Relaxed crystal structures

Hg4BeS5 (I-4), relaxed in r2SCAN+rVV10:
{"group": "I-4", "cell": {"a": 8.924, "c": 5.7}, "sites": [["Hg", "8g", 0.1024, 0.288, 0.5013], ["Be", "2a", 0, 0, 0], ["S", "2c", 0, 0.5, 0.25], ["S", "8g", 0.0831, 0.8229, 0.7901]]}

Hg4BeS5 (I-4), relaxed in r2SCAN:
{"group": "I-4", "cell": {"a": 8.973, "c": 5.726}, "sites": [["Hg", "8g", 0.1026, 0.2883, 0.5011], ["Be", "2a", 0, 0, 0], ["S", "2c", 0, 0.5, 0.25], ["S", "8g", 0.0828, 0.8229, 0.7896]]}
